Relaxed crystal structures

Pd2Ag5Au2 (P-1), relaxed in r2SCAN:
{"group": "P-1", "cell": {"a": 4.973, "b": 4.976, "c": 7.584, "alpha": 109.22, "beta": 89.81, "gamma": 120}, "sites": [["Pd", "2i", 0.2232, 0.7767, 0.6673], ["Ag", "1a", 0, 0, 0], ["Ag", "2i", 0.1096, 0.8872, 0.3342], ["Ag", "2i", 0.3359, 0.6696, 1], ["Au", "2i", 0.4402, 0.5556, 0.3335]]}

Ag2Au3 (P4/m), relaxed in PBEsol:
{"group": "P4/m", "cell": {"a": 6.383, "c": 4.13}, "sites": [["Ag", "4j", 0.2, 0.4004, 0], ["Au", "1a", 0, 0, 0], ["Au", "1d", 0.5, 0.5, 0.5], ["Au", "4k", 0.1008, 0.6992, 0.5]]}

PdAg4Au7 (P-1), relaxed in r2SCAN:
{"group": "P-1", "cell": {"a": 5.003, "b": 5.818, "c": 7.645, "alpha": 79.05, "beta": 70.93, "gamma": 89.91}, "sites": [["Pd", "1a", 0, 0, 0], ["Ag", "2i", 0.0001, 0.1661, 0.3328], ["Ag", "2i", 0.4988, 0.4166, 0.3339], ["Au", "1c", 0, 0.5, 0], ["Au", "2i", 0.0006, 0.6677, 0.3333], ["Au", "2i", 0.4949, 0.0821, 0.6671], ["Au", "2i", 0.4997, 0.2477, 1]]}

PdAg4Au4 (I4/mmm), relaxed in r2SCAN:
{"group": "I4/mmm", "cell": {"a": 8.689, "c": 4.064}, "sites": [["Pd", "2a", 0, 0, 0], ["Ag", "8i", 0.3326, 0, 0], ["Au", "8h", 0.3345, 0.3345, 0]]}

Ag2Au2In (C2/m), relaxed in r2SCAN:
{"group": "I2/m", "cell": {"a": 6.694, "b": 4.163, "c": 6.52, "beta": 87.89}, "sites": [["In", "2a", 0, 0, 0], ["Ag", "4i", 0.195, 0, 0.3977], ["Au", "4i", 0.5983, 0, 0.2004]]}
